Relaxed structures from a DFT study of SiF3 adsorbed on Si-terminated MnP-type RhSi(011) (axes b < a < c)

They can include metastable forms and reference structures, such as a clean host or a free molecule. Learned potentials proposed many of the starting structures, and made any amorphous part.

A slab (F3Rh48Si49), relaxed in rev-vdW-DF2 with the first 48 atoms held:
100
Lattice="13.2151 0 0 -5.5688 11.9845 0 0 0 22.5" pbc="T T F"
Si 12.645 1.027 6
Si 5.431 1.414 6
Si 7.949 4.023 6
Si 0.735 4.41 6
Si 3.253 7.019 6
Si 9.255 7.406 6
Si -1.443 10.016 6
Si 4.559 10.403 6
Rh 10.353 0.718 6.726
Rh 1.421 2.201 6.726
Rh 5.657 3.714 6.726
Rh 9.94 5.197 6.726
Rh 0.961 6.71 6.726
Rh 5.244 8.194 6.726
Rh -3.735 9.707 6.726
Rh 0.548 11.19 6.726
Rh 3.475 0.243 6.992
Rh 7.711 1.756 6.992
Rh -1.221 3.239 6.992
Rh 3.015 4.752 6.992
Rh 7.298 6.235 6.992
Rh -1.681 7.748 6.992
Rh 2.602 9.231 6.992
Rh 6.838 10.744 6.992
Si 3.701 2.543 7.718
Si 9.702 2.93 7.718
Si -0.995 5.539 7.718
Si 5.006 5.926 7.718
Si 7.524 8.535 7.718
Si 0.31 8.922 7.718
Si 2.828 11.531 7.718
Si -4.386 11.918 7.718
Si 0.161 2.173 8.795
Si 6.162 2.559 8.795
Si 8.68 5.169 8.795
Si 1.466 5.556 8.795
Si 3.984 8.165 8.795
Si -3.23 8.552 8.795
Si -0.712 11.161 8.795
Si 5.289 11.548 8.795
Rh 6.848 0.35 9.521
Rh 11.084 1.863 9.521
Rh 2.152 3.346 9.521
Rh 6.388 4.859 9.521
Rh -2.544 6.343 9.521
Rh 1.692 7.856 9.521
Rh 5.975 9.339 9.521
Rh -3.004 10.852 9.521
Rh 4.222 1.392 9.731
Rh 8.444 2.919 9.735
Rh -0.473 4.393 9.733
Rh 3.747 5.918 9.736
Rh 8.044 7.384 9.724
Rh -0.95 8.912 9.732
Rh 3.352 10.389 9.736
Rh 7.565 11.89 9.777
Si 9.129 0.709 10.483
Si 1.939 1.086 10.481
Si 4.429 3.703 10.483
Si 10.45 4.083 10.488
Si -0.269 6.702 10.485
Si 5.756 7.074 10.468
Si 8.263 9.682 10.47
Si 1.056 10.072 10.483
Si 11.71 0.824 11.648
Si 4.741 9.458 11.643
Si 5.627 0.469 11.661
Si 0.925 3.472 11.664
Si 7.019 3.783 11.663
Si 9.444 6.472 11.659
Si 2.308 6.793 11.664
Si -2.373 9.795 11.656
Rh 7.146 6.153 12.246
Rh 3.33 0.179 12.274
Rh 7.722 1.575 12.267
Rh -1.373 3.18 12.271
Rh 3.019 4.582 12.268
Rh -1.686 7.588 12.267
Rh 2.445 9.164 12.261
Rh 0.726 1.17 12.489
Rh 5.023 2.643 12.503
Rh 9.242 4.174 12.509
Rh 0.317 5.647 12.507
Rh 4.544 7.156 12.483
Rh 8.817 8.661 12.501
Rh -0.151 10.162 12.506
Rh 6.761 10.611 12.471
Rh 4.149 11.639 12.528
Si 9.94 1.971 13.05
Si 2.716 2.354 13.042
Si 5.249 4.945 13.041
Si -1.984 5.354 13.05
Si 6.536 8.297 13.03
Si -4.111 10.949 13.044
Si 0.547 7.95 13.051
Si 1.84 11.336 13.053
Si 6.194 11.044 14.69
F 11.779 0.601 15.172
F 4.793 10.469 15.25
F 7.274 10.363 15.681

A slab (F3Rh48Si49), relaxed in rev-vdW-DF2 with the first 48 atoms held:
100
Lattice="13.2151 0 0 -5.5688 11.9845 0 0 0 22.5" pbc="T T F"
Si 12.645 1.027 6
Si 5.431 1.414 6
Si 7.949 4.023 6
Si 0.735 4.41 6
Si 3.253 7.019 6
Si 9.255 7.406 6
Si -1.443 10.016 6
Si 4.559 10.403 6
Rh 10.353 0.718 6.726
Rh 1.421 2.201 6.726
Rh 5.657 3.714 6.726
Rh 9.94 5.197 6.726
Rh 0.961 6.71 6.726
Rh 5.244 8.194 6.726
Rh -3.735 9.707 6.726
Rh 0.548 11.19 6.726
Rh 3.475 0.243 6.992
Rh 7.711 1.756 6.992
Rh -1.221 3.239 6.992
Rh 3.015 4.752 6.992
Rh 7.298 6.235 6.992
Rh -1.681 7.748 6.992
Rh 2.602 9.231 6.992
Rh 6.838 10.744 6.992
Si 3.701 2.543 7.718
Si 9.702 2.93 7.718
Si -0.995 5.539 7.718
Si 5.006 5.926 7.718
Si 7.524 8.535 7.718
Si 0.31 8.922 7.718
Si 2.828 11.531 7.718
Si -4.386 11.918 7.718
Si 0.161 2.173 8.795
Si 6.162 2.559 8.795
Si 8.68 5.169 8.795
Si 1.466 5.556 8.795
Si 3.984 8.165 8.795
Si -3.23 8.552 8.795
Si -0.712 11.161 8.795
Si 5.289 11.548 8.795
Rh 6.848 0.35 9.521
Rh 11.084 1.863 9.521
Rh 2.152 3.346 9.521
Rh 6.388 4.859 9.521
Rh -2.544 6.343 9.521
Rh 1.692 7.856 9.521
Rh 5.975 9.339 9.521
Rh -3.004 10.852 9.521
Rh 4.221 1.398 9.735
Rh 8.44 2.916 9.724
Rh 3.747 5.916 9.733
Rh 8.046 7.388 9.732
Rh -0.953 8.91 9.731
Rh 3.352 10.386 9.737
Rh 7.573 11.912 9.736
Rh -0.487 4.381 9.777
Si 9.123 0.711 10.468
Si 1.929 1.087 10.482
Si 4.432 3.707 10.488
Si 10.431 4.083 10.471
Si -0.269 6.71 10.481
Si 5.755 7.074 10.485
Si 8.253 9.697 10.483
Si 1.055 10.071 10.484
Si 11.712 0.796 11.643
Si 0.946 3.477 11.648
Si 5.606 0.47 11.663
Si 7.023 3.802 11.66
Si 9.447 6.47 11.656
Si 2.323 6.797 11.664
Si 4.752 9.451 11.664
Si -2.382 9.795 11.661
Rh 7.702 1.584 12.247
Rh 3.308 0.177 12.267
Rh 3.027 4.59 12.271
Rh 7.157 6.164 12.268
Rh -1.677 7.59 12.274
Rh 2.447 9.164 12.268
Rh 6.844 10.573 12.262
Rh 0.725 1.177 12.527
Rh 5.024 2.651 12.509
Rh -1.307 3.114 12.472
Rh 9.273 4.157 12.502
Rh 0.32 5.646 12.49
Rh 4.552 7.163 12.508
Rh 8.844 8.64 12.506
Rh -0.155 10.164 12.504
Rh 4.14 11.632 12.483
Si 9.904 1.935 13.032
Si 2.732 2.355 13.05
Si 5.256 4.952 13.05
Si -1.988 5.381 13.044
Si 0.555 7.951 13.043
Si 1.837 11.339 13.041
Si 6.543 8.341 13.051
Si -4.146 10.941 13.054
Si -0.671 2.788 14.69
F 0.739 3.416 15.165
F 12.571 1.278 15.261
F 11.496 3.519 15.678

A slab (F3Rh48Si49), relaxed in rev-vdW-DF2 with the first 48 atoms held:
100
Lattice="13.2151 0 0 -5.5688 11.9845 0 0 0 22.5" pbc="T T F"
Si 12.645 1.027 6
Si 5.431 1.414 6
Si 7.949 4.023 6
Si 0.735 4.41 6
Si 3.253 7.019 6
Si 9.255 7.406 6
Si -1.443 10.016 6
Si 4.559 10.403 6
Rh 10.353 0.718 6.726
Rh 1.421 2.201 6.726
Rh 5.657 3.714 6.726
Rh 9.94 5.197 6.726
Rh 0.961 6.71 6.726
Rh 5.244 8.194 6.726
Rh -3.735 9.707 6.726
Rh 0.548 11.19 6.726
Rh 3.475 0.243 6.992
Rh 7.711 1.756 6.992
Rh -1.221 3.239 6.992
Rh 3.015 4.752 6.992
Rh 7.298 6.235 6.992
Rh -1.681 7.748 6.992
Rh 2.602 9.231 6.992
Rh 6.838 10.744 6.992
Si 3.701 2.543 7.718
Si 9.702 2.93 7.718
Si -0.995 5.539 7.718
Si 5.006 5.926 7.718
Si 7.524 8.535 7.718
Si 0.31 8.922 7.718
Si 2.828 11.531 7.718
Si -4.386 11.918 7.718
Si 0.161 2.173 8.795
Si 6.162 2.559 8.795
Si 8.68 5.169 8.795
Si 1.466 5.556 8.795
Si 3.984 8.165 8.795
Si -3.23 8.552 8.795
Si -0.712 11.161 8.795
Si 5.289 11.548 8.795
Rh 6.848 0.35 9.521
Rh 11.084 1.863 9.521
Rh 2.152 3.346 9.521
Rh 6.388 4.859 9.521
Rh -2.544 6.343 9.521
Rh 1.692 7.856 9.521
Rh 5.975 9.339 9.521
Rh -3.004 10.852 9.521
Rh 4.221 1.398 9.735
Rh 8.44 2.916 9.724
Rh 3.747 5.916 9.733
Rh 8.046 7.388 9.732
Rh -0.953 8.91 9.731
Rh 3.352 10.386 9.737
Rh 7.573 11.912 9.736
Rh -0.487 4.381 9.777
Si 9.123 0.711 10.468
Si 1.93 1.087 10.483
Si 4.432 3.707 10.488
Si 10.431 4.084 10.47
Si -0.269 6.71 10.481
Si 5.755 7.074 10.485
Si 8.253 9.697 10.483
Si 1.055 10.072 10.484
Si 11.712 0.796 11.643
Si 0.946 3.478 11.648
Si 5.607 0.47 11.663
Si 7.023 3.803 11.66
Si 9.447 6.471 11.656
Si 2.323 6.797 11.664
Si 4.752 9.451 11.664
Si -2.382 9.795 11.661
Rh 7.702 1.585 12.247
Rh 3.308 0.177 12.267
Rh 3.027 4.59 12.272
Rh 7.157 6.164 12.268
Rh -1.677 7.591 12.274
Rh 2.447 9.164 12.268
Rh 6.844 10.574 12.262
Rh 0.725 1.177 12.527
Rh 5.024 2.651 12.509
Rh -1.307 3.114 12.472
Rh 9.273 4.157 12.502
Rh 0.32 5.646 12.49
Rh 4.552 7.163 12.508
Rh 8.844 8.64 12.506
Rh -0.155 10.164 12.504
Rh 4.14 11.632 12.484
Si 9.905 1.935 13.031
Si 2.732 2.355 13.05
Si 5.256 4.953 13.05
Si -1.989 5.382 13.044
Si 0.555 7.951 13.043
Si 1.837 11.339 13.041
Si 6.544 8.342 13.051
Si -4.147 10.942 13.054
Si -0.672 2.794 14.69
F 0.741 3.416 15.165
F 12.562 1.285 15.264
F 11.497 3.532 15.676

A slab (F3Rh48Si49), relaxed in rev-vdW-DF2 with the first 48 atoms held:
100
Lattice="13.2151 0 0 -5.5688 11.9845 0 0 0 22.5" pbc="T T F"
Si 12.645 1.027 6
Si 5.431 1.414 6
Si 7.949 4.023 6
Si 0.735 4.41 6
Si 3.253 7.019 6
Si 9.255 7.406 6
Si -1.443 10.016 6
Si 4.559 10.403 6
Rh 10.353 0.718 6.726
Rh 1.421 2.201 6.726
Rh 5.657 3.714 6.726
Rh 9.94 5.197 6.726
Rh 0.961 6.71 6.726
Rh 5.244 8.194 6.726
Rh -3.735 9.707 6.726
Rh 0.548 11.19 6.726
Rh 3.475 0.243 6.992
Rh 7.711 1.756 6.992
Rh -1.221 3.239 6.992
Rh 3.015 4.752 6.992
Rh 7.298 6.235 6.992
Rh -1.681 7.748 6.992
Rh 2.602 9.231 6.992
Rh 6.838 10.744 6.992
Si 3.701 2.543 7.718
Si 9.702 2.93 7.718
Si -0.995 5.539 7.718
Si 5.006 5.926 7.718
Si 7.524 8.535 7.718
Si 0.31 8.922 7.718
Si 2.828 11.531 7.718
Si -4.386 11.918 7.718
Si 0.161 2.173 8.795
Si 6.162 2.559 8.795
Si 8.68 5.169 8.795
Si 1.466 5.556 8.795
Si 3.984 8.165 8.795
Si -3.23 8.552 8.795
Si -0.712 11.161 8.795
Si 5.289 11.548 8.795
Rh 6.848 0.35 9.521
Rh 11.084 1.863 9.521
Rh 2.152 3.346 9.521
Rh 6.388 4.859 9.521
Rh -2.544 6.343 9.521
Rh 1.692 7.856 9.521
Rh 5.975 9.339 9.521
Rh -3.004 10.852 9.521
Rh 4.223 1.397 9.733
Rh 8.443 2.922 9.736
Rh -0.475 4.388 9.724
Rh 3.746 5.915 9.732
Rh 8.048 7.394 9.736
Rh 3.349 10.38 9.731
Rh 7.571 11.908 9.735
Rh -0.954 8.894 9.777
Si 9.125 0.707 10.484
Si 1.931 1.087 10.488
Si 4.427 3.706 10.485
Si 10.452 4.078 10.468
Si -0.256 6.686 10.471
Si 5.752 7.076 10.483
Si 8.255 9.698 10.483
Si 1.066 10.074 10.481
Si 9.438 6.463 11.643
Si -2.378 9.813 11.648
Si 5.621 0.477 11.664
Si 11.715 0.788 11.663
Si 0.925 3.477 11.66
Si 7.004 3.797 11.664
Si 2.323 6.8 11.656
Si 4.754 9.458 11.661
Rh -1.372 3.158 12.247
Rh 3.323 0.185 12.271
Rh 7.716 1.587 12.268
Rh 3.01 4.593 12.268
Rh 7.141 6.168 12.262
Rh 2.458 9.168 12.274
Rh 6.85 10.565 12.267
Rh 0.723 1.179 12.509
Rh 5.014 2.652 12.508
Rh 9.24 4.161 12.483
Rh 0.298 5.667 12.502
Rh 4.545 7.167 12.506
Rh -1.758 7.617 12.472
Rh 8.845 8.644 12.528
Rh -0.147 10.159 12.49
Rh 4.151 11.632 12.504
Si 9.946 1.95 13.041
Si 2.713 2.359 13.05
Si -1.983 5.303 13.031
Si 0.586 7.955 13.044
Si 1.844 11.344 13.042
Si 5.244 4.955 13.051
Si 6.537 8.34 13.054
Si -4.148 10.96 13.05
Si -2.322 8.053 14.691
F -2.339 9.595 15.169
F 9.511 7.443 15.259
F -1.221 7.402 15.679
